Relaxed surfaces of Li6AuIn (R-3m)

Miller indices refer to the conventional cell with roughly a = 4.6 Å, c = 22.3 Å. A slab's termination, or an adsorbate's site, needn't be the most stable one. Unless it was free, the lattice is the bulk crystal's, which may come from another functional.

A (11-26) slab (12 Au, 12 In and 72 Li atoms), relaxed in r2SCAN+rVV10 with the first 36 atoms held:
96
Lattice="9.079 0 0 4.4982 15.1179 0 0 0 25.9849" pbc="T T F"
Au 2.208 2.044 11.052
In 6.747 2.044 11.052
In 4.457 9.603 11.052
Au 8.996 9.603 11.052
Li 2.112 4.766 11.482
Li 8.901 12.325 11.482
Li 6.847 4.826 11.607
Li 4.556 12.384 11.607
Li 6.641 7.514 11.967
Li 13.43 15.073 11.967
Li 4.563 0.007 12.077
Li 2.273 7.566 12.077
Li 4.358 2.696 12.437
Li 11.146 10.255 12.437
Li 9.092 2.755 12.562
Li 6.802 10.314 12.562
In 4.457 5.477 12.992
Au 8.996 5.477 12.992
Au 6.706 13.036 12.992
In 11.246 13.036 12.992
Li 2.112 0.64 13.423
Li 8.901 8.199 13.423
Li 6.847 0.699 13.548
Li 4.556 8.258 13.548
Li 6.641 3.388 13.908
Li 4.351 10.947 13.908
Li 2.273 3.44 14.018
Li 9.061 10.999 14.018
Li 2.067 6.128 14.377
Li 8.856 13.687 14.377
Li 6.802 6.187 14.503
Li 4.512 13.746 14.503
In 4.457 1.35 14.933
Au 8.996 1.35 14.933
Au 6.706 8.909 14.933
In 11.246 8.909 14.933
Li 4.527 0.046 6.688
Li 8.941 0.258 6.678
Li 4.32 5.152 7.505
Li 6.884 13.037 7.58
Li 11.074 13.084 7.622
Au 4.459 2.51 7.722
Li 9.296 6.474 7.792
Li 6.972 3.487 8.036
In 6.707 0.728 8.266
Li 4.386 7.906 8.345
Li 2.378 0.641 8.432
Li 4.443 11.009 8.502
Li 2.189 3.521 8.615
Li 9.02 11.052 8.704
In 6.72 6.103 9.041
In 4.486 13.77 9.027
Au 8.921 13.749 9.085
Au 2.337 6.152 9.285
Li 11.014 8.817 9.532
Li 6.979 8.896 9.506
Li 9.111 1.457 9.644
Li 4.402 1.22 9.848
Li 4.642 4.034 10.023
Li 8.903 4.255 10.068
Li 11.38 11.7 10.212
Li 6.69 11.796 10.173
Li 11.151 14.345 10.545
Li 4.466 6.775 10.606
Li 9.061 6.95 10.59
Li 6.775 14.443 10.735
Li 8.927 4.07 15.25
Li 4.552 4.168 15.44
Li 6.641 11.563 15.395
Li 11.237 11.738 15.379
Li 9.013 6.717 15.812
Li 4.322 6.813 15.773
Li 6.8 14.258 15.917
Li 11.061 14.479 15.962
Li 6.803 2.175 16.136
Li 2.093 1.938 16.341
Li 8.724 9.617 16.479
Li 4.688 9.696 16.453
Au 4.287 12.361 16.7
Au 6.781 4.764 16.9
In 8.983 12.41 16.944
In 2.137 4.743 16.958
Li 6.682 7.461 17.281
Li 13.514 14.992 17.369
Li 11.26 7.504 17.483
Li 8.826 2.754 17.553
Li 11.317 10.607 17.64
In 4.497 2.667 17.719
Li 8.731 15.026 17.949
Li 6.406 12.039 18.193
Au 6.746 0.885 18.262
Li 4.629 5.429 18.363
Li 8.818 5.476 18.405
Li 11.383 13.361 18.48
Li 2.264 3.137 19.307
Li 6.677 3.349 19.297
